Relaxed structures from a DFT study of W substituting for Si at the (112)[1-10] symmetric tilt grain boundary in C11b MoSi2

They can include metastable forms and reference structures, such as a clean host or a free molecule. Learned potentials proposed many of the starting structures, and made any amorphous part.

A periodic cell (Mo27Si53W), relaxed in r2SCAN:
81
Lattice="9.6053 0 0 0 9.6053 0 4.8027 4.8027 11.7272" pbc="T T T"
Mo 9.603 9.607 0.006
Si 1.631 1.635 1.262
Si 4.801 1.609 1.286
Si 7.971 1.635 1.263
Si 1.605 4.804 1.286
Si 4.801 4.804 1.285
Si 7.996 4.804 1.286
Si 1.633 7.973 1.261
Si 4.801 8 1.286
Si 7.969 7.973 1.262
Si 3.208 3.211 2.622
Si 6.394 3.211 2.623
Si 9.603 3.2 2.606
Si 3.208 6.397 2.622
Si 6.394 6.397 2.622
Si 9.603 6.408 2.605
Si 3.197 9.607 2.605
Si 6.405 9.607 2.606
W 9.604 9.603 2.625
Mo 1.609 1.612 3.925
Mo 4.801 1.606 3.911
Mo 7.993 1.612 3.926
Mo 1.603 4.805 3.911
Mo 4.801 4.804 3.913
Mo 7.999 4.804 3.911
Mo 1.609 7.996 3.926
Mo 4.801 8.002 3.911
Mo 7.992 7.995 3.926
Si 3.219 3.223 5.21
Si 6.382 3.223 5.21
Si 9.604 3.225 5.216
Si 3.22 6.385 5.21
Si 6.382 6.385 5.21
Si 9.604 6.383 5.216
Si 3.222 9.607 5.216
Si 6.38 9.607 5.216
Si 9.604 9.607 5.249
Si 4.801 4.804 6.542
Si 8.004 4.804 6.539
Si 11.204 4.804 6.539
Si 4.801 8.007 6.539
Si 7.996 8 6.545
Si 11.211 8 6.545
Si 4.801 11.207 6.539
Si 7.997 11.214 6.545
Si 11.211 11.214 6.545
Mo 6.402 3.203 7.82
Mo 9.604 3.203 7.821
Mo 12.805 3.203 7.82
Mo 6.402 6.405 7.82
Mo 9.604 6.406 7.821
Mo 12.805 6.406 7.82
Mo 6.402 9.607 7.821
Mo 9.604 9.607 7.812
Mo 12.804 9.607 7.821
Si 4.801 4.804 9.098
Si 8.004 4.804 9.107
Si 11.204 4.804 9.107
Si 4.801 8.006 9.107
Si 8.004 8.007 9.108
Si 11.203 8.007 9.109
Si 4.801 11.207 9.107
Si 8.004 11.207 9.108
Si 11.203 11.206 9.108
Si 6.407 6.41 10.428
Si 9.604 6.404 10.433
Si 12.8 6.41 10.428
Si 6.401 9.607 10.433
Si 9.604 9.606 10.431
Si 12.807 9.607 10.433
Si 6.407 12.804 10.428
Si 9.604 12.81 10.433
Si 12.8 12.803 10.428
Mo 8.016 4.804 11.719
Mo 11.191 4.804 11.72
Mo 4.801 8.019 11.72
Mo 8.006 8.009 11.725
Mo 11.201 8.009 11.725
Mo 4.801 11.194 11.719
Mo 8.006 11.204 11.725
Mo 11.201 11.204 11.725

A periodic cell (Mo56Si111W), relaxed in r2SCAN with the first 20 atoms held:
168
Lattice="9.056 0 0 4.528 9.0347 0 0 0 28.2001" pbc="T T T"
Mo 1.132 0.516 0
Mo 5.66 0.516 0
Mo 5.66 5.033 0
Mo 10.188 5.033 0
Si 3.396 4.014 1.13
Si 7.924 4.014 1.13
Si 7.924 8.532 1.13
Si 12.452 8.532 1.13
Si 5.66 2.734 1.343
Si 10.188 2.734 1.343
Si 5.66 7.251 1.343
Si 10.188 7.251 1.343
Si 5.66 2.734 26.857
Si 10.188 2.734 26.857
Si 5.66 7.251 26.857
Si 10.188 7.251 26.857
Si 3.396 4.014 27.07
Si 7.924 4.014 27.07
Si 7.924 8.532 27.07
Si 12.452 8.532 27.07
Mo 3.395 1.692 2.2
Mo 7.924 1.692 2.2
Mo 3.395 6.21 2.199
Mo 7.923 6.21 2.199
Si 1.131 0.558 2.745
Si 5.659 0.558 2.742
Si 5.659 5.076 2.744
Si 10.187 5.075 2.743
Si 3.395 3.955 3.553
Si 7.923 3.955 3.553
Si 7.923 8.473 3.554
Si 12.451 8.473 3.554
Mo 5.659 2.82 4.087
Mo 10.187 2.819 4.088
Mo 5.659 7.337 4.088
Mo 10.187 7.337 4.087
Si 3.394 1.7 4.739
Si 7.923 1.7 4.739
Si 3.394 6.218 4.738
Si 7.923 6.218 4.738
Si 5.658 0.55 5.405
Si 1.13 0.552 5.418
Si 5.658 5.068 5.407
Si 10.187 5.068 5.405
Mo 3.394 3.952 6.083
Mo 7.923 3.952 6.083
Mo 7.922 8.471 6.084
Mo 12.451 8.471 6.084
Si 5.658 2.831 6.695
Si 10.186 2.832 6.696
Si 5.658 7.349 6.692
Si 10.186 7.349 6.697
Si 3.395 1.681 7.388
Si 7.921 1.681 7.388
Si 3.394 6.204 7.39
Si 7.922 6.204 7.39
Mo 1.129 0.564 8.024
Mo 5.658 0.564 8.005
Mo 5.658 5.078 8.003
Mo 10.186 5.08 8.005
Si 3.398 3.968 8.68
Si 7.917 3.968 8.68
Si 7.916 8.488 8.692
Si 12.455 8.488 8.692
Si 10.185 2.791 9.309
Si 5.657 7.342 9.308
Si 10.185 7.331 9.342
Si 5.657 2.814 9.35
Mo 3.385 1.698 10.005
Mo 7.929 1.698 10.005
Mo 3.394 6.22 9.995
Mo 7.92 6.22 9.995
Si 5.657 0.549 10.531
Si 10.185 5.083 10.531
Si 5.657 5.09 10.554
Si 1.129 0.571 10.69
Si 3.399 3.961 11.333
Si 7.914 3.961 11.333
Si 7.907 8.475 11.344
Si 12.462 8.475 11.344
Mo 5.657 2.812 11.874
Mo 10.184 2.866 11.89
Mo 5.657 7.271 11.863
Mo 10.184 7.337 11.887
Si 3.366 1.729 12.692
Si 7.946 1.729 12.692
Si 3.361 6.272 12.742
Si 7.952 6.272 12.742
Si 5.655 0.507 12.944
Si 5.656 4.99 12.964
Si 10.184 5.039 12.964
W 1.127 1.495 14.1
Mo 3.347 4.002 14.1
Mo 7.964 4.002 14.1
Si 5.655 8.115 14.101
Mo 8.047 8.49 14.099
Mo 12.32 8.49 14.099
Si 5.656 4.989 15.236
Si 10.184 5.039 15.236
Si 5.656 0.507 15.255
Si 3.366 1.728 15.508
Si 7.946 1.728 15.507
Si 3.361 6.272 15.457
Si 7.952 6.272 15.457
Mo 5.657 2.812 16.326
Mo 10.185 2.866 16.31
Mo 5.657 7.27 16.338
Mo 10.185 7.337 16.312
Si 3.399 3.96 16.866
Si 7.915 3.96 16.866
Si 7.907 8.474 16.856
Si 12.462 8.474 16.855
Si 1.129 0.57 17.51
Si 5.657 5.09 17.646
Si 5.657 0.549 17.668
Si 10.185 5.083 17.669
Mo 3.385 1.698 18.194
Mo 7.929 1.698 18.194
Mo 3.394 6.22 18.205
Mo 7.921 6.22 18.205
Si 5.657 2.814 18.85
Si 10.185 2.791 18.89
Si 5.658 7.342 18.892
Si 10.185 7.331 18.857
Si 3.398 3.968 19.519
Si 7.917 3.968 19.519
Si 7.917 8.488 19.508
Si 12.455 8.488 19.508
Mo 1.13 0.564 20.176
Mo 5.658 0.563 20.194
Mo 5.658 5.078 20.197
Mo 10.186 5.08 20.194
Si 3.395 1.681 20.812
Si 7.921 1.681 20.812
Si 3.394 6.204 20.81
Si 7.922 6.204 20.81
Si 5.658 2.831 21.504
Si 10.186 2.832 21.503
Si 5.658 7.349 21.508
Si 10.186 7.349 21.503
Mo 3.394 3.952 22.116
Mo 7.923 3.952 22.116
Mo 7.922 8.471 22.116
Mo 12.451 8.471 22.116
Si 5.659 0.55 22.795
Si 1.131 0.552 22.781
Si 5.659 5.067 22.792
Si 10.187 5.068 22.794
Si 3.394 1.7 23.46
Si 7.923 1.7 23.46
Si 3.395 6.218 23.461
Si 7.923 6.218 23.461
Mo 5.659 2.82 24.113
Mo 10.187 2.819 24.112
Mo 5.659 7.337 24.112
Mo 10.187 7.337 24.113
Si 3.395 3.955 24.647
Si 7.923 3.955 24.647
Si 7.923 8.473 24.646
Si 12.452 8.473 24.646
Si 1.132 0.558 25.454
Si 5.66 0.558 25.457
Si 5.66 5.076 25.456
Si 10.188 5.075 25.457
Mo 3.396 1.692 26
Mo 7.924 1.692 26
Mo 3.396 6.21 26.001
Mo 7.924 6.21 26.001

A periodic cell (Mo56Si111W), relaxed in r2SCAN with the first 20 atoms held:
168
Lattice="9.056 0 0 4.528 9.0347 0 0 0 28.2001" pbc="T T T"
Mo 1.132 0.516 0
Mo 5.66 0.516 0
Mo 5.66 5.033 0
Mo 10.188 5.033 0
Si 3.396 4.014 1.13
Si 7.924 4.014 1.13
Si 7.924 8.532 1.13
Si 12.452 8.532 1.13
Si 5.66 2.734 1.343
Si 10.188 2.734 1.343
Si 5.66 7.251 1.343
Si 10.188 7.251 1.343
Si 5.66 2.734 26.857
Si 10.188 2.734 26.857
Si 5.66 7.251 26.857
Si 10.188 7.251 26.857
Si 3.396 4.014 27.07
Si 7.924 4.014 27.07
Si 7.924 8.532 27.07
Si 12.452 8.532 27.07
Mo 3.395 1.692 2.199
Mo 7.923 1.692 2.198
Mo 3.395 6.209 2.197
Mo 7.923 6.209 2.198
Si 1.131 0.556 2.737
Si 5.659 0.556 2.737
Si 5.659 5.074 2.736
Si 10.187 5.073 2.736
Si 7.922 3.955 3.549
Si 12.45 8.473 3.549
Si 3.394 3.955 3.553
Si 7.922 8.472 3.55
Mo 5.658 2.818 4.085
Mo 10.187 2.818 4.085
Mo 5.659 7.337 4.083
Mo 10.186 7.337 4.083
Si 3.394 1.698 4.734
Si 7.922 1.699 4.733
Si 3.394 6.217 4.731
Si 7.922 6.218 4.735
Si 1.131 0.549 5.398
Si 5.656 0.549 5.398
Si 5.658 5.065 5.393
Si 10.185 5.065 5.393
Mo 7.921 3.948 6.078
Mo 3.393 3.952 6.083
Mo 7.921 8.471 6.082
Mo 12.45 8.47 6.081
Si 5.654 2.829 6.687
Si 10.189 2.829 6.687
Si 5.66 7.349 6.687
Si 10.183 7.349 6.687
Si 3.393 1.688 7.389
Si 7.921 1.68 7.378
Si 3.393 6.189 7.356
Si 7.921 6.197 7.38
Mo 1.133 0.558 8.002
Mo 5.653 0.558 8.002
Mo 5.66 5.082 7.988
Mo 10.182 5.082 7.988
Si 3.393 3.962 8.726
Si 7.921 3.956 8.672
Si 7.921 8.485 8.68
Si 12.449 8.49 8.67
Si 5.648 2.803 9.328
Si 10.193 2.803 9.328
Si 5.662 7.331 9.338
Si 10.179 7.331 9.339
Mo 3.392 1.7 10.012
Mo 7.92 1.688 9.996
Mo 3.392 6.194 9.987
Mo 7.92 6.199 10.008
Si 1.124 0.547 10.538
Si 5.661 0.547 10.538
Si 5.676 5.049 10.497
Si 10.165 5.049 10.496
Si 12.448 8.477 11.332
Si 7.92 3.95 11.358
Si 7.92 8.468 11.35
W 3.392 4.15 11.663
Mo 5.686 2.782 11.869
Mo 10.155 2.782 11.869
Mo 5.666 7.335 11.884
Mo 10.173 7.335 11.884
Si 3.392 1.743 12.732
Si 7.92 1.77 12.778
Si 7.92 6.288 12.759
Si 3.392 6.394 12.847
Si 1.108 0.482 12.977
Si 5.676 0.482 12.977
Si 5.63 5.014 12.964
Si 10.209 5.014 12.964
Mo 7.919 3.993 14.113
Mo 7.92 8.527 14.101
Mo 12.448 8.515 14.133
Mo 3.391 3.993 14.248
Si 1.136 0.512 15.243
Si 5.648 0.512 15.243
Si 5.666 5.025 15.23
Si 10.174 5.025 15.23
Si 3.392 1.769 15.504
Si 7.92 1.787 15.475
Si 3.392 6.293 15.516
Si 7.92 6.296 15.451
Mo 5.653 2.826 16.326
Mo 10.188 2.826 16.326
Mo 5.659 7.35 16.319
Mo 10.182 7.35 16.32
Si 3.393 3.957 16.916
Si 7.92 3.961 16.859
Si 7.921 8.471 16.871
Si 12.448 8.482 16.869
Si 1.127 0.563 17.672
Si 5.659 0.563 17.672
Si 5.66 5.083 17.669
Si 10.181 5.083 17.669
Mo 3.393 1.696 18.212
Mo 7.921 1.7 18.206
Mo 3.393 6.219 18.218
Mo 7.921 6.218 18.204
Si 5.657 2.818 18.864
Si 10.185 2.818 18.864
Si 5.658 7.336 18.861
Si 10.184 7.336 18.861
Si 3.393 3.968 19.537
Si 7.921 3.97 19.525
Si 7.921 8.483 19.529
Si 12.449 8.488 19.529
Mo 1.13 0.566 20.203
Mo 5.657 0.566 20.203
Mo 5.658 5.083 20.202
Mo 10.185 5.083 20.202
Si 3.393 1.684 20.822
Si 7.921 1.687 20.818
Si 3.394 6.204 20.823
Si 7.922 6.203 20.817
Si 5.658 2.835 21.51
Si 10.185 2.835 21.51
Si 5.658 7.352 21.51
Si 10.185 7.352 21.51
Mo 3.394 3.955 22.125
Mo 7.922 3.955 22.122
Mo 7.922 8.472 22.123
Mo 12.45 8.472 22.123
Si 1.13 0.552 22.8
Si 5.658 0.552 22.8
Si 5.658 5.069 22.8
Si 10.186 5.069 22.8
Si 3.394 1.702 23.467
Si 7.922 1.702 23.466
Si 3.394 6.22 23.467
Si 7.922 6.219 23.466
Mo 5.659 2.821 24.118
Mo 10.187 2.821 24.118
Mo 5.659 7.338 24.118
Mo 10.187 7.338 24.118
Si 7.923 3.957 24.65
Si 3.395 3.957 24.651
Si 7.923 8.474 24.65
Si 12.451 8.474 24.65
Si 1.131 0.558 25.46
Si 5.659 0.558 25.46
Si 5.659 5.076 25.46
Si 10.187 5.076 25.46
Mo 3.395 1.693 26.004
Mo 7.923 1.693 26.004
Mo 3.395 6.21 26.004
Mo 7.923 6.21 26.004

A periodic cell (Mo56Si111W), relaxed in r2SCAN with the first 20 atoms held:
168
Lattice="9.056 0 0 4.528 9.0347 0 0 0 28.2001" pbc="T T T"
Mo 1.132 0.516 0
Mo 5.66 0.516 0
Mo 5.66 5.033 0
Mo 10.188 5.033 0
Si 3.396 4.014 1.13
Si 7.924 4.014 1.13
Si 7.924 8.532 1.13
Si 12.452 8.532 1.13
Si 5.66 2.734 1.343
Si 10.188 2.734 1.343
Si 5.66 7.251 1.343
Si 10.188 7.251 1.343
Si 5.66 2.734 26.857
Si 10.188 2.734 26.857
Si 5.66 7.251 26.857
Si 10.188 7.251 26.857
Si 3.396 4.014 27.07
Si 7.924 4.014 27.07
Si 7.924 8.532 27.07
Si 12.452 8.532 27.07
Mo 3.396 1.691 2.201
Mo 7.924 1.691 2.201
Mo 3.396 6.208 2.201
Mo 7.924 6.208 2.201
Si 1.132 0.556 2.738
Si 5.66 0.556 2.738
Si 5.66 5.074 2.739
Si 10.188 5.074 2.739
Si 3.396 3.954 3.551
Si 7.924 3.954 3.552
Si 7.924 8.47 3.551
Si 12.452 8.471 3.552
Mo 5.66 2.818 4.089
Mo 10.188 2.818 4.089
Mo 5.66 7.336 4.089
Mo 10.188 7.336 4.089
Si 3.396 1.698 4.733
Si 7.924 1.699 4.736
Si 3.396 6.216 4.736
Si 7.924 6.215 4.736
Si 1.131 0.547 5.401
Si 5.66 0.547 5.401
Si 5.66 5.064 5.402
Si 10.188 5.064 5.402
Mo 3.396 3.951 6.083
Mo 7.924 3.952 6.086
Mo 7.924 8.467 6.083
Mo 12.452 8.469 6.086
Si 5.661 2.83 6.689
Si 10.186 2.83 6.689
Si 5.66 7.347 6.691
Si 10.187 7.347 6.691
Si 3.395 1.673 7.369
Si 7.923 1.682 7.386
Si 3.396 6.198 7.385
Si 7.923 6.196 7.385
Mo 1.132 0.562 8.008
Mo 5.659 0.562 8.008
Mo 5.658 5.079 8.009
Mo 10.19 5.079 8.009
Si 3.396 3.961 8.668
Si 7.923 3.965 8.678
Si 7.924 8.478 8.674
Si 12.451 8.478 8.672
Si 5.665 2.81 9.33
Si 10.182 2.81 9.33
Si 5.658 7.327 9.339
Si 10.189 7.327 9.339
Mo 3.395 1.694 10.002
Mo 7.923 1.698 10.005
Mo 3.395 6.198 10.005
Mo 7.923 6.213 10.004
Si 1.135 0.546 10.536
Si 5.656 0.546 10.536
Si 5.66 5.074 10.541
Si 10.187 5.074 10.541
Si 3.395 3.983 11.344
Si 7.923 3.965 11.333
Si 12.451 8.466 11.323
Si 7.923 8.463 11.356
Mo 5.661 2.817 11.9
Mo 10.186 2.817 11.9
Mo 5.646 7.321 11.874
Mo 10.2 7.321 11.874
Si 7.924 1.788 12.742
W 3.396 1.78 12.797
Si 3.395 6.3 12.759
Si 7.923 6.299 12.753
Si 1.074 0.467 12.963
Si 5.717 0.468 12.963
Si 5.681 5.042 12.98
Si 10.166 5.042 12.98
Mo 3.393 4.005 14.112
Mo 7.923 4.002 14.076
Mo 7.922 8.55 14.099
Mo 12.451 8.542 14.08
Si 5.666 5.037 15.24
Si 10.177 5.037 15.24
Si 1.113 0.518 15.25
Si 5.675 0.518 15.25
Si 3.394 1.782 15.528
Si 7.923 1.803 15.455
Si 3.395 6.323 15.473
Si 7.923 6.305 15.468
Mo 5.664 2.837 16.32
Mo 10.181 2.837 16.32
Mo 5.662 7.354 16.315
Mo 10.183 7.354 16.315
Si 3.395 3.981 16.861
Si 7.923 3.971 16.864
Si 7.923 8.48 16.878
Si 12.451 8.487 16.863
Si 1.129 0.567 17.676
Si 5.66 0.567 17.676
Si 5.658 5.091 17.669
Si 10.188 5.091 17.67
Mo 3.395 1.708 18.198
Mo 7.923 1.705 18.196
Mo 3.395 6.226 18.202
Mo 7.923 6.221 18.2
Si 5.661 2.826 18.858
Si 10.184 2.826 18.858
Si 5.66 7.341 18.86
Si 10.186 7.341 18.86
Si 3.395 3.976 19.525
Si 7.923 3.974 19.525
Si 7.923 8.493 19.528
Si 12.451 8.492 19.526
Mo 1.132 0.572 20.197
Mo 5.658 0.572 20.197
Mo 5.659 5.088 20.196
Mo 10.187 5.088 20.196
Si 3.395 1.69 20.82
Si 7.923 1.69 20.815
Si 3.395 6.209 20.816
Si 7.923 6.207 20.816
Si 5.659 2.839 21.508
Si 10.187 2.839 21.508
Si 5.659 7.356 21.508
Si 10.187 7.356 21.508
Mo 3.395 3.959 22.118
Mo 7.923 3.959 22.118
Mo 7.923 8.476 22.119
Mo 12.451 8.476 22.119
Si 1.131 0.555 22.799
Si 5.66 0.555 22.799
Si 5.659 5.072 22.798
Si 10.187 5.072 22.798
Si 3.396 1.705 23.465
Si 7.923 1.705 23.464
Si 3.396 6.222 23.464
Si 7.924 6.222 23.464
Mo 5.66 2.823 24.114
Mo 10.188 2.823 24.114
Mo 5.66 7.34 24.114
Mo 10.188 7.34 24.114
Si 3.396 3.959 24.649
Si 7.924 3.958 24.648
Si 7.924 8.476 24.649
Si 12.452 8.476 24.648
Si 1.132 0.56 25.459
Si 5.66 0.56 25.459
Si 5.66 5.077 25.459
Si 10.188 5.077 25.459
Mo 3.396 1.693 26.002
Mo 7.924 1.693 26.001
Mo 3.396 6.211 26.002
Mo 7.924 6.211 26.002

A periodic cell (Mo56Si111W), relaxed in r2SCAN with the first 20 atoms held:
168
Lattice="9.056 0 0 4.528 9.0347 0 0 0 28.2001" pbc="T T T"
Mo 1.132 0.516 0
Mo 5.66 0.516 0
Mo 5.66 5.033 0
Mo 10.188 5.033 0
Si 3.396 4.014 1.13
Si 7.924 4.014 1.13
Si 7.924 8.532 1.13
Si 12.452 8.532 1.13
Si 5.66 2.734 1.343
Si 10.188 2.734 1.343
Si 5.66 7.251 1.343
Si 10.188 7.251 1.343
Si 5.66 2.734 26.857
Si 10.188 2.734 26.857
Si 5.66 7.251 26.857
Si 10.188 7.251 26.857
Si 3.396 4.014 27.07
Si 7.924 4.014 27.07
Si 7.924 8.532 27.07
Si 12.452 8.532 27.07
Mo 3.398 1.693 2.204
Mo 7.923 1.693 2.204
Mo 3.395 6.211 2.206
Mo 7.926 6.211 2.206
Si 1.132 0.557 2.718
Si 5.66 0.559 2.738
Si 5.66 5.072 2.73
Si 10.188 5.079 2.737
Si 3.397 3.96 3.551
Si 7.924 3.96 3.551
Si 7.926 8.476 3.554
Si 12.451 8.476 3.554
Mo 5.66 2.822 4.093
Mo 10.188 2.827 4.083
Mo 5.66 7.339 4.084
Mo 10.188 7.346 4.102
Si 3.4 1.71 4.735
Si 7.921 1.71 4.735
Si 3.397 6.223 4.738
Si 7.924 6.223 4.738
Si 1.132 0.549 5.337
Si 5.66 0.549 5.413
Si 5.66 5.067 5.399
Si 10.188 5.078 5.407
Mo 3.402 3.965 6.088
Mo 7.919 3.965 6.088
Mo 7.919 8.478 6.104
Mo 12.457 8.477 6.103
Si 5.66 2.829 6.685
Si 10.188 2.859 6.676
Si 5.66 7.342 6.665
Si 10.188 7.354 6.708
Si 3.414 1.702 7.366
Si 7.907 1.702 7.366
Si 3.389 6.204 7.398
Si 7.932 6.205 7.398
Mo 1.132 0.598 7.899
Mo 5.66 0.577 8.033
Mo 5.66 5.073 8.008
Mo 10.188 5.081 8.017
Si 3.393 3.974 8.69
Si 7.927 3.974 8.691
Si 7.921 8.491 8.718
Si 12.455 8.491 8.718
Si 5.66 7.173 9.29
Si 5.661 2.819 9.353
Si 10.188 2.839 9.362
Si 10.188 7.337 9.374
Mo 3.391 1.707 10.018
Mo 7.93 1.706 10.019
Mo 3.385 6.2 10.023
Mo 7.936 6.2 10.023
W 1.134 0.379 10.379
Si 5.66 0.557 10.566
Si 5.66 5.05 10.583
Si 10.188 5.074 10.559
Si 3.392 3.96 11.377
Si 7.928 3.96 11.377
Si 7.94 8.481 11.458
Si 12.437 8.481 11.457
Mo 5.66 2.805 11.898
Mo 10.188 2.809 11.897
Mo 5.66 7.313 11.941
Mo 10.188 7.339 11.911
Si 3.396 1.78 12.815
Si 7.925 1.78 12.815
Si 3.389 6.279 12.801
Si 7.932 6.279 12.802
Si 1.132 0.505 12.969
Si 5.66 0.502 13.001
Si 5.66 4.98 13.006
Si 10.188 5.004 12.992
Mo 3.388 3.996 14.115
Mo 7.931 3.996 14.115
Mo 7.931 8.516 14.141
Mo 12.444 8.516 14.141
Si 1.132 0.5 15.236
Si 5.66 0.5 15.258
Si 5.66 5.029 15.256
Si 10.188 5.021 15.253
Si 3.395 1.777 15.479
Si 7.925 1.777 15.479
Si 3.393 6.293 15.48
Si 7.927 6.293 15.48
Mo 5.66 2.824 16.32
Mo 10.188 2.822 16.318
Mo 5.66 7.341 16.322
Mo 10.188 7.337 16.327
Si 3.396 3.955 16.867
Si 7.924 3.955 16.867
Si 7.924 8.473 16.875
Si 12.451 8.473 16.874
Si 1.132 0.559 17.67
Si 5.66 0.558 17.678
Si 5.66 5.075 17.678
Si 10.188 5.073 17.677
Mo 3.396 1.696 18.207
Mo 7.924 1.696 18.207
Mo 3.396 6.211 18.206
Mo 7.924 6.211 18.206
Si 5.66 2.813 18.861
Si 10.188 2.812 18.86
Si 5.66 7.332 18.862
Si 10.188 7.33 18.864
Si 3.396 3.964 19.528
Si 7.924 3.964 19.528
Si 7.923 8.482 19.528
Si 12.452 8.482 19.528
Mo 1.132 0.562 20.201
Mo 5.66 0.562 20.203
Mo 5.66 5.08 20.203
Mo 10.188 5.079 20.202
Si 3.396 1.682 20.818
Si 7.924 1.682 20.818
Si 3.396 6.199 20.819
Si 7.924 6.199 20.819
Si 5.66 2.831 21.51
Si 10.188 2.831 21.509
Si 5.66 7.349 21.509
Si 10.188 7.348 21.51
Mo 3.396 3.952 22.123
Mo 7.924 3.952 22.123
Mo 7.924 8.469 22.123
Mo 12.452 8.469 22.123
Si 1.132 0.549 22.799
Si 5.66 0.549 22.8
Si 5.66 5.066 22.799
Si 10.188 5.066 22.799
Si 3.396 1.7 23.465
Si 7.924 1.7 23.465
Si 3.396 6.218 23.465
Si 7.924 6.218 23.465
Mo 5.66 2.819 24.118
Mo 10.188 2.819 24.118
Mo 5.66 7.337 24.118
Mo 10.188 7.336 24.118
Si 3.396 3.955 24.649
Si 7.924 3.955 24.649
Si 7.924 8.473 24.65
Si 12.452 8.473 24.65
Si 1.132 0.558 25.457
Si 5.66 0.558 25.459
Si 5.66 5.075 25.458
Si 10.188 5.075 25.459
Mo 3.396 1.692 26.004
Mo 7.924 1.692 26.004
Mo 3.396 6.209 26.004
Mo 7.924 6.209 26.004

A slab (Mo56Si111W), relaxed in r2SCAN with the first 20 atoms held:
168
Lattice="9.056 0 0 4.528 9.0347 0 0 0 40.27" pbc="T T F"
Si 5.659 2.78 17.809
Si 10.187 2.78 17.809
Si 5.659 7.297 17.809
Si 10.187 7.297 17.809
Si 3.395 4.061 18.023
Si 7.923 4.061 18.023
Si 7.923 8.578 18.023
Si 12.451 8.578 18.023
Mo 1.131 0.563 19.155
Mo 5.659 0.563 19.155
Mo 5.659 5.081 19.155
Mo 10.187 5.081 19.155
Si 3.395 4.065 20.284
Si 7.923 4.065 20.284
Si 7.923 8.582 20.284
Si 12.451 8.582 20.284
Si 5.659 2.782 20.499
Si 10.187 2.782 20.499
Si 5.659 7.3 20.499
Si 10.187 7.3 20.499
Si 3.394 2.139 6.498
Si 7.922 2.139 6.498
Si 3.394 6.657 6.498
Si 7.922 6.657 6.498
Mo 5.659 2.81 7.292
Mo 10.186 2.81 7.292
Mo 5.659 7.327 7.292
Mo 10.187 7.327 7.292
Si 3.395 3.994 7.931
Si 7.923 3.994 7.931
Si 7.923 8.511 7.931
Si 12.451 8.511 7.931
Si 1.131 0.598 8.425
Si 5.659 0.598 8.425
Si 5.659 5.116 8.425
Si 10.187 5.116 8.425
Mo 3.395 1.733 9.191
Mo 7.923 1.733 9.191
Mo 3.395 6.25 9.191
Mo 7.923 6.25 9.191
Si 5.659 2.847 9.805
Si 10.187 2.847 9.805
Si 5.659 7.364 9.805
Si 10.187 7.364 9.805
Si 3.395 3.994 10.471
Si 7.923 3.994 10.471
Si 7.923 8.512 10.471
Si 12.451 8.512 10.471
Mo 1.131 0.602 11.132
Mo 5.659 0.602 11.132
Mo 5.659 5.119 11.132
Mo 10.187 5.119 11.132
Si 3.395 1.726 11.763
Si 7.923 1.726 11.763
Si 3.395 6.243 11.763
Si 7.923 6.243 11.763
Si 5.659 2.869 12.448
Si 10.186 2.869 12.448
Si 5.659 7.386 12.448
Si 10.187 7.386 12.448
Mo 3.395 3.997 13.074
Mo 7.923 3.997 13.074
Mo 7.923 8.515 13.074
Mo 12.451 8.515 13.074
Si 1.131 0.598 13.729
Si 5.659 0.598 13.729
Si 5.659 5.116 13.729
Si 10.187 5.116 13.729
Si 3.395 1.744 14.412
Si 7.923 1.744 14.412
Si 3.395 6.261 14.412
Si 7.923 6.261 14.412
Mo 5.659 2.867 15.065
Mo 10.187 2.867 15.065
Mo 5.659 7.384 15.065
Mo 10.187 7.384 15.065
Si 3.395 4.002 15.598
Si 7.923 4.002 15.598
Si 7.923 8.519 15.598
Si 12.451 8.519 15.598
Si 1.131 0.605 16.401
Si 5.659 0.605 16.401
Si 5.659 5.122 16.401
Si 10.187 5.122 16.401
Mo 3.395 1.738 16.956
Mo 7.923 1.738 16.956
Mo 3.395 6.256 16.956
Mo 7.923 6.256 16.956
Mo 3.395 1.741 21.357
Mo 7.923 1.741 21.357
Mo 3.395 6.259 21.358
Mo 7.923 6.258 21.357
Si 1.131 0.606 21.901
Si 5.659 0.606 21.901
Si 5.659 5.124 21.901
Si 10.187 5.124 21.901
Si 3.395 4.003 22.71
Si 7.923 4.003 22.709
Si 7.923 8.521 22.71
Si 12.451 8.521 22.71
Mo 5.659 2.869 23.249
Mo 10.186 2.869 23.249
Mo 5.659 7.387 23.249
Mo 10.187 7.387 23.249
Si 3.395 1.748 23.896
Si 7.923 1.748 23.897
Si 3.395 6.266 23.896
Si 7.923 6.265 23.895
Si 1.131 0.601 24.573
Si 5.659 0.601 24.573
Si 5.659 5.117 24.571
Si 10.187 5.117 24.571
Mo 3.395 4.002 25.243
Mo 7.923 4.002 25.243
Mo 7.923 8.519 25.242
Mo 12.451 8.521 25.245
Si 5.658 2.879 25.859
Si 10.187 2.879 25.859
Si 5.659 7.398 25.857
Si 10.186 7.398 25.858
Si 3.395 1.727 26.543
Si 7.923 1.73 26.546
Si 3.395 6.248 26.541
Si 7.923 6.249 26.537
Mo 1.133 0.615 27.181
Mo 5.656 0.615 27.181
Mo 5.656 5.128 27.179
Mo 10.19 5.128 27.179
Si 3.395 4.008 27.838
Si 7.923 4.008 27.833
Si 7.923 8.529 27.844
Si 12.451 8.524 27.837
Si 5.664 2.86 28.498
Si 10.182 2.86 28.499
Si 5.66 7.374 28.492
Si 10.186 7.375 28.492
Mo 3.395 6.252 29.144
Mo 7.923 6.252 29.133
Mo 3.395 1.74 29.178
Mo 7.923 1.74 29.152
Si 1.137 0.604 29.802
Si 5.653 0.604 29.802
Si 5.663 5.135 29.79
Si 10.183 5.135 29.79
Si 3.395 4.006 30.476
Si 7.924 3.975 30.455
Si 7.923 8.498 30.492
Si 12.451 8.501 30.464
Mo 5.65 2.867 31.083
Mo 10.196 2.867 31.084
Mo 5.66 7.37 31.065
Mo 10.185 7.37 31.065
Si 7.923 1.728 31.833
Si 7.923 6.218 31.761
Si 3.395 6.3 31.825
W 3.396 1.775 31.999
Si 1.113 0.565 32.369
Si 5.678 0.564 32.37
Si 5.687 5.164 32.373
Si 10.159 5.165 32.374
Mo 7.923 3.928 32.956
Mo 3.394 4.075 33.016
Mo 7.924 8.403 33.014
Mo 12.451 8.486 32.97
Si 5.633 3.294 33.799
Si 10.211 3.296 33.799
Si 5.626 7.686 33.779
Si 10.221 7.684 33.779
